Relaxed point defects in Sr2CdWO6 (P21/c)

Each is one defect in a periodic cell, named by the atoms that it adds and removes. Nearby atoms may have rearranged, and its site needn't be the most stable one. Unless it was free, the lattice is the bulk crystal's, which may come from another functional.

W in place of one O atom (Cd8O47Sr16W9, charge +2, atomic moments summing to 1.8 μB), loosely relaxed in r2SCAN:
80
Lattice="-11.4702 0 -0.0024 -5.7317 5.8525 8.1369 5.7317 5.8525 -8.1369" pbc="T T T"
Cd -0.016 5.85 -8.115
Sr -2.853 5.423 -6.092
Sr 2.843 5.565 -6.124
O -6.124 5.992 -6.009
O -0.474 6.047 -5.882
O 1.088 4.268 -4.597
O -4.573 4.307 -4.507
O -4.032 6.913 -4.455
O 1.612 6.946 -4.354
W -5.598 5.87 -4.194
W 0.072 5.806 -4.068
Cd -8.66 2.996 -3.955
Cd -2.845 8.774 -4.028
O -7.197 4.785 -3.919
O -6.595 7.566 -3.93
O -1.481 4.687 -3.741
O -0.964 7.333 -3.537
Sr -8.101 6.516 -2.438
O -5.344 5.779 -2.301
O 0.706 5.423 -2.218
Sr -0.31 3.029 -2.117
Sr -2.823 6.141 -2.107
Sr -5.688 9.135 -2.081
Sr -5.761 3.222 -2.049
O -3.356 2.649 -1.868
O -9.007 8.743 -1.929
O -3.289 8.654 -1.879
Sr -0.026 8.992 -1.947
O -9.31 2.994 -1.691
W -9.507 4.865 -0.754
O -7.047 1.846 -0.468
O -1.998 4.484 -0.505
O -6.892 7.789 -0.456
O -7.577 4.553 -0.354
O -1.345 7.633 -0.278
O -1.79 10.309 -0.297
O -1.373 1.818 -0.227
O -7.639 10.359 -0.23
O -9.307 6.814 -0.051
W -8.56 8.691 -0.061
W -2.955 2.908 -0.012
Cd -5.761 5.873 -0.039
W -2.881 8.747 0.011
Cd -11.464 11.643 -0.006
W -8.546 2.746 0.218
O -4.547 3.967 0.248
O -4.424 9.886 0.235
Cd -0.327 5.699 0.292
O -3.964 7.194 0.313
O -10.215 9.588 0.31
O -9.702 1.338 0.519
O -3.979 1.347 0.455
O -2.463 3.215 1.827
O -8.19 8.609 1.813
O -2.545 8.868 1.88
Sr -11.519 2.717 2.035
O -8.104 3.143 1.952
Sr -5.655 8.514 1.953
Sr -5.601 2.665 2.1
Sr -3.138 5.673 2.061
Sr -11.593 8.606 2.118
O -6.081 5.986 2.226
Sr -8.564 5.784 2.257
O -12.236 6.159 2.347
O -10.438 4.417 3.638
O -4.697 4.283 3.744
O -10.095 7.088 3.681
O -4.245 7 3.899
Cd -2.853 3.049 3.996
W -5.749 5.834 4.113
W -11.545 5.929 4.111
Cd -8.632 8.748 4.072
O -7.279 4.708 4.414
O -6.949 7.308 4.396
O -13.012 4.758 4.499
O -12.643 7.473 4.597
O -11.012 5.781 5.95
O -5.301 5.727 5.983
Sr -14.303 6.102 6.084
Sr -8.568 6.006 6.177

W in place of one O atom (Cd8O47Sr16W9, charge +4), loosely relaxed in r2SCAN:
80
Lattice="-11.4702 0 -0.0024 -5.7317 5.8525 8.1369 5.7317 5.8525 -8.1369" pbc="T T T"
Cd -5.81 5.549 -7.607
Sr 2.691 5.486 -6.057
Sr -2.863 5.655 -6.109
O -0.383 6.217 -6.001
O -6.533 6.276 -5.735
O -4.832 4.328 -4.699
O 0.902 4.316 -4.47
O -4.266 6.975 -4.386
O 1.582 6.976 -4.366
Cd -3.048 3.054 -4.21
W -0.03 5.986 -4.145
Cd 2.782 2.959 -3.996
O -1.713 4.987 -3.971
W -5.788 5.862 -4.013
Cd -8.543 8.713 -4.034
Cd -2.825 8.789 -4.022
O -0.974 7.586 -3.727
O -7.302 4.676 -3.644
O -6.798 7.371 -3.412
Sr -0.612 3.398 -2.563
Sr -5.666 3.009 -2.29
O 0.318 5.714 -2.27
O -5.166 5.507 -2.239
Sr -8.649 6.137 -2.09
Sr -2.817 6.207 -2.069
O -3.048 2.732 -1.949
Sr -5.747 9 -1.884
Sr -0.012 9.002 -1.895
O -9.112 2.54 -1.799
O -8.991 8.671 -1.84
O -3.281 8.674 -1.841
W -10.598 1.888 -0.667
O -6.955 1.764 -0.439
O -7.775 4.61 -0.378
O -1.943 4.576 -0.374
O -7.522 10.336 -0.344
O -1.755 10.283 -0.284
O -7.041 7.606 -0.202
O -1.356 7.583 -0.239
O -0.92 2.129 -0.124
Cd -11.41 5.675 -0.054
Cd -5.742 5.784 -0.124
Cd -5.641 0.004 -0.002
W -2.966 3.012 -0.019
W -8.576 8.745 0.011
W -2.862 8.731 0.022
W -8.286 2.894 0.08
O -4.633 3.755 0.053
O -3.541 1.234 0.219
O -10.249 3.624 0.286
O -9.657 7.144 0.31
O -4.001 7.186 0.307
O -10.176 9.751 0.322
O -4.39 9.887 0.312
O -2.694 3.257 1.848
O -8.061 2.812 1.882
Sr -11.477 8.351 1.941
Sr -5.674 8.523 1.923
O -2.481 8.804 1.899
O -8.119 8.933 1.851
Sr -2.753 5.86 2.015
Sr -8.611 5.794 2.062
O -6.049 5.5 2.197
O -11.78 5.784 2.151
Sr -5.512 2.869 2.269
Sr -11.633 2.906 2.364
O -4.286 7.065 3.628
O -10.08 4.436 3.675
O -10.034 7.114 3.732
W -5.719 5.883 3.972
W -11.374 5.809 4.057
O -6.94 7.33 4.073
O -4.441 4.486 4.225
O -12.725 4.462 4.311
O -12.683 7.196 4.296
O -7.028 4.715 4.666
Sr -14.196 5.764 5.863
O -10.987 5.757 5.914
Sr -8.502 6.018 6.143
O -5.244 6.486 6.116

W in place of one O atom (Cd8O47Sr16W9, charge +6), loosely relaxed in r2SCAN:
80
Lattice="-11.4702 0 -0.0024 -5.7317 5.8525 8.1369 5.7317 5.8525 -8.1369" pbc="T T T"
Cd -5.924 5.338 -7.388
Sr -2.878 5.559 -6.08
Sr 2.603 5.555 -6.112
O -0.403 6.199 -5.993
O -6.618 6.309 -5.684
O -4.853 4.349 -4.758
O 0.938 4.325 -4.447
O -4.281 6.982 -4.442
O 1.556 6.997 -4.361
Cd -3.042 3.081 -4.19
Cd 2.821 2.977 -4.061
W -0.042 5.987 -4.139
Cd -8.535 8.682 -4.092
O -1.705 4.954 -3.973
W -5.78 5.863 -3.985
Cd -2.834 8.778 -4.004
O -1.001 7.561 -3.708
O -7.272 4.643 -3.545
O -6.782 7.369 -3.388
Sr -0.577 3.391 -2.553
Sr -5.614 2.97 -2.36
O -5.103 5.505 -2.256
O 0.331 5.689 -2.264
Sr -8.667 6.223 -2.145
O -3.044 2.759 -1.958
Sr -2.763 6.199 -2.045
O -8.975 8.776 -1.875
Sr -5.729 9.046 -1.902
Sr -0.035 9.058 -1.918
O -3.302 8.641 -1.841
O -8.989 2.045 -1.416
W -10.744 1.583 -0.69
O -1.808 4.5 -0.401
O -7.76 4.71 -0.399
O -1.79 10.326 -0.383
O -7.021 7.678 -0.262
O -0.984 1.922 -0.244
O -6.726 2.098 -0.221
Cd -5.679 5.916 -0.173
O -1.343 7.632 -0.243
O -7.592 10.405 -0.248
Cd 0.021 5.791 -0.083
Cd -5.71 0.029 -0.005
W -2.999 3.051 -0.044
W -8.585 8.749 -0.009
W -2.872 8.768 0.014
W -8.187 3.081 0.115
O -4.566 3.932 0.07
O -3.677 1.314 0.185
O -9.616 7.104 0.216
O -10.2 9.715 0.33
O -4.414 9.908 0.277
O -10.176 3.145 0.352
O -3.956 7.217 0.384
O -2.611 3.203 1.803
O -8.038 3.123 1.897
Sr -5.679 8.572 1.932
O -8.168 8.806 1.858
O -2.427 8.94 1.866
Sr -11.484 8.307 1.956
O -6.06 5.597 2.11
O -11.695 5.755 2.119
Sr -2.743 5.835 2.063
Sr -5.494 2.862 2.225
Sr -8.596 5.978 2.17
Sr -11.611 2.896 2.426
O -4.303 7.111 3.714
O -10.046 4.493 3.775
O -10.096 7.181 3.817
W -5.732 5.872 3.887
O -4.424 4.479 4.055
W -11.397 5.81 4.055
O -6.956 7.309 4.1
O -12.711 4.421 4.237
O -12.769 7.16 4.206
O -7.028 4.701 4.576
Sr -14.231 5.58 5.776
O -11.128 5.822 5.934
Sr -8.558 6.017 6.093
O -5.274 6.26 6.111

W in place of one O atom (Cd8O47Sr16W9, charge +8), loosely relaxed in r2SCAN:
80
Lattice="-11.4702 0 -0.0024 -5.7317 5.8525 8.1369 5.7317 5.8525 -8.1369" pbc="T T T"
Sr -2.735 5.784 -6.194
O -6.479 6.175 -6.156
Sr 2.397 6.132 -5.995
O -0.186 5.93 -5.938
O -5.804 4.224 -4.64
O -4.385 6.917 -4.517
O 1.301 4.545 -4.067
O 1.252 7.251 -4.104
W -5.754 5.932 -3.959
W -0.095 5.909 -4.029
Cd 2.766 8.815 -3.961
O -1.44 4.57 -3.94
O -1.43 7.239 -3.901
O -7.247 6.903 -3.676
O -5.271 5.632 -2.266
Sr -0.079 8.848 -2.193
O 0.006 5.965 -2.096
Sr -5.729 8.908 -2.074
Sr -0.013 3.374 -2.012
Sr -2.738 5.757 -2.025
O -9.069 2.631 -1.892
Sr -5.695 2.904 -1.866
O -3.258 3.186 -1.93
Sr -8.939 5.941 -1.894
O -9.062 8.637 -1.669
O -3.097 8.57 -1.714
Cd 0.257 0.584 -0.652
O -7.427 4.402 -0.587
O -1.371 1.942 -0.44
O -7.132 1.699 -0.243
O -6.869 7.744 -0.172
O -1.679 10.702 -0.244
W -8.569 2.954 -0.057
O -1.783 4.561 -0.078
O -7.713 10.368 -0.144
O -4.038 1.444 0.035
W -2.894 2.978 -0.005
Cd -5.756 11.623 0.002
O -10.042 4.185 0.09
Cd -5.788 5.762 0.121
Cd -11.531 5.959 0.098
W -8.413 8.641 0.074
W -2.954 8.632 0.076
O -1.105 8.207 0.246
O -4.404 4.102 0.314
O -9.591 7.16 0.393
O -9.742 1.507 0.522
O -3.762 7.115 0.504
O -4.274 9.83 0.493
O -10.555 10.046 0.745
W -12.244 10.375 1.266
Sr -11.468 2.927 1.812
O -8.145 3.156 1.787
O -2.57 2.802 1.869
Sr -5.74 2.74 1.959
O -8.405 8.901 1.972
Sr -8.637 5.512 2.106
O -2.204 9.455 2.06
Sr -2.831 5.453 2.166
O -6.296 6.143 2.232
O -11.722 5.682 2.304
Sr -10.919 7.999 2.33
Sr -5.737 8.681 2.333
O -4.646 4.315 3.486
O -4.174 6.977 3.639
O -10.456 3.999 3.887
Cd -8.586 2.962 4.01
W -5.683 5.812 4.001
O -9.814 6.714 3.993
Cd -14.308 8.668 4.105
W -11.434 5.621 4.203
Cd -8.418 8.578 4.164
O -7.224 4.722 4.371
O -12.467 7.229 4.41
O -12.979 4.54 4.471
O -6.625 7.366 4.674
O -5.023 5.357 5.793
O -11.02 5.474 6.045
Sr -14.158 6.017 6.079
Sr -8.543 6.116 6.083

W in place of one O atom (Cd8O47Sr16W9, charge -2), loosely relaxed in r2SCAN:
80
Lattice="-11.4702 0 -0.0024 -5.7317 5.8525 8.1369 5.7317 5.8525 -8.1369" pbc="T T T"
Cd -5.763 5.55 -7.643
Sr 2.597 5.561 -6.136
Sr -2.868 5.712 -6.128
O -0.408 6.179 -6.006
O -6.616 6.171 -5.679
O -4.807 4.321 -4.676
O 0.893 4.297 -4.488
O -4.293 6.961 -4.415
O 1.588 6.989 -4.422
Cd 2.808 2.969 -4.072
W -0.034 5.985 -4.135
W -5.809 5.84 -4
Cd -8.536 8.708 -4.02
Cd -2.837 8.797 -4.012
O -1.743 4.999 -3.93
O -0.98 7.6 -3.676
O -7.252 4.64 -3.536
O -6.813 7.375 -3.388
Sr -0.638 3.488 -2.39
O -5.159 5.605 -2.195
O 0.356 5.755 -2.249
O -3.212 2.843 -1.976
Sr -5.754 3.159 -1.996
Sr -8.629 6.014 -1.985
Sr -2.832 6.21 -2.042
Sr -0.021 9.108 -1.952
O -9.104 2.653 -1.936
O -3.35 8.64 -1.85
Sr -5.771 9.002 -1.896
O -9.058 8.556 -1.831
W -10.518 1.855 -0.68
O -6.933 1.733 -0.41
O -7.607 4.536 -0.365
O -1.933 4.655 -0.373
O -7.606 10.325 -0.407
O -1.86 10.377 -0.402
O -1.088 2.094 -0.296
O -1.313 7.683 -0.289
O -7.011 7.649 -0.214
W -2.817 2.935 -0.004
Cd -11.432 5.744 -0.01
Cd -5.745 5.767 -0.03
W -8.603 8.708 0.012
W -2.852 8.774 0.019
W -8.492 2.751 0.066
O -3.705 1.252 0.161
O -10.284 3.783 0.216
O -4.462 3.93 0.293
O -3.932 7.203 0.346
O -10.273 9.557 0.313
O -9.562 7.024 0.383
O -4.451 9.849 0.364
O -8.124 9.014 1.841
O -8.091 2.845 1.937
O -2.473 3.108 1.887
O -2.359 8.986 1.867
Sr -8.531 5.494 1.994
Sr -2.935 5.584 1.957
Sr -11.466 8.323 2.035
Sr -5.697 8.412 1.987
Sr -11.512 2.745 2.203
Sr -5.628 2.872 2.184
O -6.091 5.764 2.221
O -11.954 5.879 2.185
O -4.13 7.018 3.528
O -10.212 4.314 3.574
O -9.874 6.929 3.654
Cd -8.768 8.851 3.935
O -4.506 4.365 3.982
W -11.372 5.789 4.041
W -5.632 5.937 4.125
O -6.828 7.463 4.21
O -12.812 4.568 4.382
O -12.459 7.343 4.412
O -7.114 4.747 4.56
O -10.889 5.627 5.898
Sr -14.078 6.041 5.95
O -5.13 6.281 5.946
Sr -8.476 6.163 6.053
Cd -11.411 5.838 8.107

W in place of one O atom (Cd8O47Sr16W9, charge +3, atomic moments summing to 0.9 μB), loosely relaxed in r2SCAN:
80
Lattice="-11.4702 0 -0.0024 -5.7317 5.8525 8.1369 5.7317 5.8525 -8.1369" pbc="T T T"
Cd -5.745 5.574 -7.627
Sr 2.684 5.506 -6.082
Sr -2.846 5.681 -6.114
O -0.375 6.249 -6.003
O -6.522 6.224 -5.731
O -4.825 4.313 -4.668
O 0.893 4.321 -4.499
O -4.263 6.961 -4.377
O 1.595 6.973 -4.361
W -0.02 5.996 -4.149
Cd 2.794 2.968 -4.006
O -1.708 5.001 -3.975
W -5.786 5.851 -4.002
Cd -8.535 8.713 -4.017
Cd -2.832 8.786 -4.023
O -0.966 7.591 -3.713
O -7.294 4.669 -3.621
O -6.8 7.366 -3.418
Sr -0.607 3.393 -2.586
O 0.326 5.703 -2.273
Sr -5.679 3.013 -2.241
O -5.17 5.522 -2.217
Sr -8.645 6.104 -2.066
Sr -2.812 6.203 -2.062
O -3.069 2.754 -1.965
Sr -5.744 9.001 -1.886
Sr -0.017 9.026 -1.9
O -9.171 2.644 -1.824
O -9.018 8.627 -1.829
O -3.271 8.683 -1.842
W -10.633 1.949 -0.715
O -7.053 1.709 -0.476
O -7.739 4.589 -0.364
O -1.942 4.581 -0.363
O -7.528 10.316 -0.382
O -1.744 10.302 -0.285
O -0.994 2.109 -0.172
O -7.031 7.602 -0.204
O -1.335 7.604 -0.247
Cd -5.731 5.768 -0.084
Cd -5.659 0.008 -0.005
W -2.938 2.99 -0.022
Cd -11.397 5.669 -0.037
W -8.575 8.729 0.015
W -2.848 8.742 0.022
W -8.334 2.886 0.095
O -4.609 3.752 0.077
O -3.567 1.221 0.184
O -10.224 3.679 0.343
O -3.969 7.187 0.3
O -10.191 9.703 0.324
O -4.39 9.881 0.309
O -9.625 7.115 0.363
O -8.098 8.989 1.838
O -8.046 2.799 1.897
O -2.669 3.214 1.852
Sr -5.664 8.477 1.92
O -2.466 8.829 1.894
Sr -2.812 5.798 2.021
Sr -11.48 8.339 1.952
Sr -8.543 5.754 2.104
O -5.989 5.564 2.218
O -11.845 5.797 2.17
Sr -11.604 2.864 2.315
Sr -5.52 2.941 2.306
O -4.25 7.075 3.626
O -10.116 4.413 3.66
O -10.024 7.079 3.709
Cd -8.783 8.886 3.909
O -6.967 7.356 4.01
W -11.387 5.801 4.055
W -5.693 5.925 4.066
O -4.439 4.467 4.197
O -12.749 4.48 4.347
O -12.661 7.214 4.339
O -7.058 4.713 4.597
O -10.963 5.743 5.912
Sr -14.212 5.816 5.897
O -5.333 6.452 6.001
Sr -8.496 6.029 6.134

W in place of one O atom (Cd8O47Sr16W9, charge +1, atomic moments summing to 0.9 μB), loosely relaxed in r2SCAN:
80
Lattice="-11.4702 0 -0.0024 -5.7317 5.8525 8.1369 5.7317 5.8525 -8.1369" pbc="T T T"
Cd -0.037 5.858 -8.116
Sr -2.848 5.48 -6.122
Sr 2.821 5.569 -6.12
O -6.154 5.994 -6.003
O -0.46 6.011 -5.87
O 1.085 4.258 -4.578
O -4.579 4.309 -4.535
O -4.045 6.906 -4.446
O 1.61 6.943 -4.35
W -5.605 5.856 -4.191
Cd -8.643 2.988 -3.989
W 0.068 5.798 -4.037
Cd -2.841 8.769 -4.028
O -7.204 4.789 -3.909
O -6.604 7.564 -3.915
O -1.49 4.679 -3.728
O -0.972 7.332 -3.531
Sr -8.118 6.516 -2.435
O -5.337 5.763 -2.302
O 0.676 5.429 -2.21
Sr -0.238 3.022 -2.103
Sr -2.828 6.129 -2.111
Sr -5.711 9.142 -2.082
Sr -5.844 3.215 -1.976
Sr -0.021 9.004 -1.961
O -3.409 2.664 -1.867
O -3.306 8.639 -1.877
O -9.017 8.729 -1.928
O -9.197 2.981 -1.781
W -9.458 4.837 -0.754
O -1.993 4.48 -0.514
O -7.065 1.82 -0.376
O -7.527 4.558 -0.415
O -6.893 7.796 -0.448
O -1.392 1.811 -0.264
O -1.341 7.629 -0.288
O -1.787 10.308 -0.325
O -7.646 10.356 -0.253
W -2.961 2.909 -0.023
Cd -5.756 5.889 -0.031
O -9.295 6.824 -0.005
W -8.573 8.683 -0.049
W -2.873 8.75 0.002
Cd -11.46 11.649 -0.007
W -8.629 2.832 0.232
O -4.415 9.891 0.239
O -4.535 3.983 0.272
Cd -0.296 5.672 0.272
O -3.956 7.2 0.331
O -10.23 9.585 0.301
O -3.973 1.344 0.446
O -9.778 1.383 0.541
O -2.455 3.201 1.821
O -8.182 8.671 1.819
O -2.517 8.885 1.867
Sr -11.516 2.7 2.035
O -8.051 3.107 1.997
Sr -5.668 8.536 1.961
Sr -5.635 2.63 2.066
Sr -3.13 5.652 2.057
Sr -11.572 8.582 2.115
Sr -8.572 5.699 2.229
O -6.105 6.015 2.232
O -12.225 6.14 2.331
O -10.453 4.387 3.649
O -4.721 4.277 3.716
O -10.063 7.049 3.66
O -4.234 6.989 3.873
Cd -2.868 3.058 3.999
W -5.748 5.84 4.111
W -11.538 5.92 4.104
Cd -8.635 8.748 4.074
O -7.276 4.723 4.444
O -6.928 7.325 4.424
O -13.03 4.784 4.5
O -12.597 7.484 4.569
O -11.008 5.775 5.942
O -5.268 5.732 5.976
Sr -14.274 6.185 6.13
Sr -8.573 6.029 6.17

W in place of one O atom (Cd8O47Sr16W9, charge +5, atomic moments summing to 0.9 μB), loosely relaxed in r2SCAN:
80
Lattice="-11.4702 0 -0.0024 -5.7317 5.8525 8.1369 5.7317 5.8525 -8.1369" pbc="T T T"
Cd -5.846 5.456 -7.499
Sr 2.661 5.503 -6.063
Sr -2.859 5.637 -6.103
O -0.38 6.213 -6
O -6.566 6.301 -5.708
O -4.842 4.34 -4.719
O 0.917 4.321 -4.446
O -4.272 6.985 -4.401
O 1.577 6.985 -4.357
Cd -3.042 3.078 -4.202
W -0.03 5.993 -4.143
Cd -8.535 8.705 -4.054
Cd 2.794 2.959 -3.987
O -1.709 4.984 -3.974
W -5.783 5.869 -3.994
Cd -2.831 8.79 -4.02
O -0.983 7.586 -3.736
O -7.293 4.669 -3.597
O -6.794 7.371 -3.392
Sr -0.606 3.417 -2.557
Sr -5.632 2.992 -2.336
O 0.315 5.723 -2.264
O -5.132 5.506 -2.243
Sr -8.652 6.178 -2.099
Sr -2.787 6.215 -2.059
O -3.036 2.73 -1.948
Sr -5.733 9.015 -1.884
Sr -0.017 9.018 -1.906
O -8.978 8.714 -1.849
O -3.279 8.666 -1.836
O -9.129 2.379 -1.719
W -10.688 1.753 -0.685
O -6.921 1.876 -0.418
O -1.903 4.54 -0.378
O -7.729 4.633 -0.363
O -1.761 10.294 -0.312
O -7.535 10.359 -0.305
O -7.03 7.627 -0.222
O -1.348 7.596 -0.231
O -0.948 2.029 -0.133
Cd -11.416 5.707 -0.059
Cd -5.697 5.84 -0.139
Cd -5.66 0.022 -0.005
W -3.004 3.026 -0.026
O -4.64 3.798 0.041
W -8.569 8.748 0.006
W -2.861 8.745 0.026
W -8.277 2.974 0.058
O -3.595 1.256 0.213
O -10.249 3.496 0.223
O -9.636 7.127 0.274
O -3.98 7.196 0.337
O -10.172 9.742 0.332
O -4.391 9.897 0.303
O -8.089 2.862 1.845
O -2.683 3.247 1.831
Sr -11.478 8.334 1.947
Sr -5.665 8.549 1.934
O -2.469 8.844 1.899
O -8.13 8.881 1.857
Sr -2.736 5.865 2.036
O -11.742 5.776 2.14
Sr -8.591 5.906 2.127
O -6.045 5.517 2.159
Sr -5.51 2.868 2.26
Sr -11.613 2.913 2.374
O -10.056 4.467 3.691
O -4.29 7.07 3.664
O -10.062 7.153 3.776
W -5.722 5.867 3.932
W -11.377 5.809 4.059
O -6.938 7.319 4.076
O -4.443 4.472 4.175
O -12.711 4.445 4.285
O -12.715 7.174 4.267
O -7.038 4.707 4.62
Sr -14.205 5.698 5.835
O -11.025 5.768 5.92
Sr -8.516 6.009 6.132
O -5.273 6.368 6.125

W in place of one O atom (Cd8O47Sr16W9, charge +7, atomic moments summing to 0.9 μB), loosely relaxed in r2SCAN:
80
Lattice="-11.4702 0 -0.0024 -5.7317 5.8525 8.1369 5.7317 5.8525 -8.1369" pbc="T T T"
Sr -2.708 5.809 -6.217
O -6.455 6.137 -6.061
Sr 2.452 6.145 -6.064
O -0.174 5.934 -5.951
O -5.906 4.167 -4.658
O -4.309 6.835 -4.49
O 1.268 4.514 -4.077
O 1.321 7.213 -4.132
W -5.778 5.931 -4.044
W -0.062 5.913 -4.036
O -1.457 4.613 -3.942
O -1.358 7.292 -3.918
Cd 2.766 8.83 -3.948
O -7.169 7.011 -3.632
O -5.333 5.522 -2.337
Sr -2.774 5.776 -2.091
O 0.042 5.971 -2.103
Sr -0.127 8.861 -2.128
Sr 0.048 3.344 -2.021
Sr -5.719 8.904 -2.036
O -8.905 2.804 -1.941
Sr -5.729 2.961 -1.881
O -3.284 3.176 -1.946
Sr -8.9 5.947 -1.887
O -3.052 8.452 -1.716
O -9.115 8.63 -1.664
Cd 0.125 0.466 -0.534
O -1.37 1.978 -0.443
O -7.441 4.481 -0.411
O -1.761 10.549 -0.262
O -7.11 1.735 -0.237
O -6.911 7.761 -0.178
O -7.74 10.386 -0.173
O -1.82 4.606 -0.124
O -4.039 1.473 0.033
W -8.567 2.973 -0.049
W -2.904 3.017 -0.021
Cd -5.766 11.651 -0.017
O -10.079 4.147 0.093
Cd -5.74 5.827 0.121
Cd -0.072 5.962 0.097
W -8.454 8.669 0.071
W -2.964 8.686 0.081
O -4.421 4.119 0.311
O -4.399 9.801 0.318
O -9.719 1.477 0.378
O -9.583 7.139 0.399
O -1.113 8.175 0.364
O -3.778 7.171 0.582
O -10.525 9.995 0.684
W -12.21 10.233 1.312
Sr -11.47 2.885 1.815
O -8.193 3.099 1.817
O -2.559 2.852 1.852
Sr -5.748 2.748 1.972
O -8.4 8.915 1.976
O -2.415 9.535 2.009
Sr -8.583 5.497 2.084
Sr -2.818 5.484 2.173
O -11.707 5.629 2.306
O -6.257 6.179 2.252
Sr -10.873 7.955 2.347
Sr -5.7 8.688 2.313
O -4.639 4.326 3.488
O -4.139 6.973 3.727
O -10.501 3.925 3.912
Cd -8.593 2.961 4.049
W -5.67 5.82 4.03
O -9.776 6.644 3.988
Cd -14.241 8.699 4.03
W -11.422 5.593 4.212
Cd -8.398 8.582 4.161
O -7.216 4.727 4.367
O -12.428 7.216 4.398
O -13 4.568 4.515
O -6.622 7.382 4.673
O -5.051 5.382 5.825
O -10.987 5.469 6.042
Sr -14.203 6.098 6.074
Sr -8.534 6.117 6.118

W in place of one Sr atom (Cd8O48Sr15W9, charge +4), loosely relaxed in r2SCAN:
80
Lattice="-11.4702 0 -0.0024 -5.7317 5.8525 8.1369 5.7317 5.8525 -8.1369" pbc="T T T"
Sr 2.779 5.665 -6.206
Sr -3.076 5.442 -6.06
O -0.737 6.106 -6.051
O -6.351 6.181 -5.752
O 1.341 7.041 -4.676
O -4.953 4.271 -4.452
O 0.97 4.375 -4.427
W -0.096 5.909 -4.369
O -4.28 7.011 -4.317
Cd 2.813 8.724 -4.076
Cd -8.62 3 -3.998
W -5.71 5.904 -4.003
O -1.569 4.762 -3.795
O -7.574 4.972 -3.365
O -1.002 7.241 -3.399
O -7.056 7.286 -3.293
O -5.259 5.669 -2.193
Sr -5.664 3.053 -2.11
Sr -0.062 3.164 -2.087
O -9.903 5.744 -2.09
W -8.195 6.176 -1.964
Sr -0.08 9.049 -1.987
Sr -5.75 9.054 -1.991
O -3.209 2.809 -1.927
Sr -2.812 6.063 -1.936
O -9.097 8.16 -1.863
O -9.101 2.65 -1.811
O -3.268 8.642 -1.846
O -7.76 4.886 -0.717
O -7.235 7.369 -0.574
O -7.58 10.185 -0.521
O -1.655 4.478 -0.423
O -1.266 1.836 -0.287
O -6.997 2.052 -0.304
O -1.811 10.377 -0.3
O -1.319 7.684 -0.222
W -2.813 2.936 -0.052
Cd -11.372 5.856 -0.069
Cd -0.051 0.016 0.014
W -8.722 2.791 0.024
Cd -5.672 5.847 0.038
W -8.683 8.716 0.003
W -2.882 8.8 0.012
O -4.32 4.101 0.184
O -3.938 1.406 0.253
O -10.134 3.992 0.292
O -10.143 9.857 0.253
O -4.455 9.904 0.28
O -3.936 7.24 0.391
O -9.632 1.283 0.5
O -9.746 7.254 0.559
O -2.466 3.082 1.827
O -8.09 3.208 1.79
O -7.995 8.837 1.757
Sr -5.628 2.872 1.888
O -2.507 8.996 1.914
Sr -11.512 2.879 2.02
Sr -11.55 8.408 1.997
Sr -8.624 5.643 2.08
Sr -2.882 5.623 2.06
Sr -5.532 8.451 2.081
O -11.876 5.862 2.18
O -6.143 5.901 2.215
O -10.337 4.286 3.771
O -4.617 4.279 3.753
O -9.953 6.992 3.754
O -4.178 6.964 3.78
W -11.458 5.822 4.038
Cd -8.535 8.708 4.013
Cd -8.524 2.933 4.061
W -5.698 5.823 4.102
O -12.964 4.654 4.349
O -12.577 7.387 4.334
O -7.229 4.703 4.43
O -6.773 7.383 4.412
O -11.074 5.774 5.925
Sr -14.259 6.058 5.95
O -5.24 5.701 5.958
Sr -8.578 6.061 6.081
Cd -11.524 5.889 8.068

W in place of one Sr atom (Cd8O48Sr15W9, charge +3, atomic moments summing to 0.9 μB), loosely relaxed in r2SCAN:
80
Lattice="-11.4702 0 -0.0024 -5.7317 5.8525 8.1369 5.7317 5.8525 -8.1369" pbc="T T T"
Sr 2.811 5.663 -6.194
Sr -3.103 5.483 -6.098
O -0.73 6.065 -6.02
O -6.289 6.105 -5.784
O 1.361 7.047 -4.686
O 1.013 4.378 -4.471
O -4.872 4.257 -4.427
W -0.067 5.905 -4.343
O -4.307 7.03 -4.316
Cd 2.807 8.729 -4.064
Cd -8.613 2.99 -4.014
W -5.727 5.871 -3.988
O -1.476 4.752 -3.68
O -1.004 7.283 -3.45
O -7.478 4.888 -3.363
O -7.074 7.244 -3.31
O -5.22 5.683 -2.181
Sr -5.698 3.081 -2.085
Sr -0.053 3.175 -2.076
O -9.97 5.79 -2.115
W -8.224 6.131 -1.98
Sr -5.762 9.026 -2.008
Sr -0.105 9.07 -1.984
O -3.229 2.814 -1.914
Sr -2.793 6.086 -1.946
O -9.162 8.259 -1.854
O -9.108 2.646 -1.838
O -3.276 8.65 -1.847
O -7.719 4.744 -0.695
O -7.278 7.343 -0.579
O -7.558 10.178 -0.504
O -1.676 4.483 -0.408
O -1.274 1.832 -0.302
O -7.002 1.989 -0.304
O -1.82 10.381 -0.313
O -1.326 7.68 -0.236
Cd -11.378 5.865 -0.066
Cd -0.035 0.022 0.008
W -8.678 2.874 -0.019
W -2.816 2.937 -0.042
Cd -5.7 5.829 0.037
W -8.696 8.71 -0.03
W -2.886 8.8 0.014
O -4.324 4.095 0.23
O -3.935 1.398 0.27
O -10.15 4.01 0.287
O -10.154 9.883 0.266
O -4.451 9.902 0.299
O -3.949 7.245 0.39
O -9.629 1.35 0.468
O -9.766 7.272 0.578
O -2.434 3.06 1.835
O -8.081 3.22 1.783
O -8.034 8.886 1.779
Sr -5.641 2.839 1.893
O -2.478 8.992 1.904
Sr -11.467 2.817 1.998
Sr -11.526 8.436 2.007
Sr -8.627 5.649 2.068
Sr -2.891 5.613 2.057
Sr -5.578 8.468 2.069
O -11.894 5.894 2.19
O -6.163 5.942 2.211
O -10.362 4.271 3.739
O -4.635 4.287 3.72
O -9.946 6.969 3.778
O -4.183 6.969 3.766
Cd -8.539 2.934 4.048
W -11.464 5.817 4.043
Cd -8.547 8.743 4.014
W -5.706 5.838 4.089
O -12.981 4.655 4.362
O -7.242 4.719 4.419
O -12.568 7.381 4.372
O -6.78 7.398 4.419
O -11.057 5.723 5.925
O -5.24 5.707 5.944
Sr -14.254 6.064 5.982
Sr -8.581 6.079 6.075
Cd -11.518 5.873 8.071
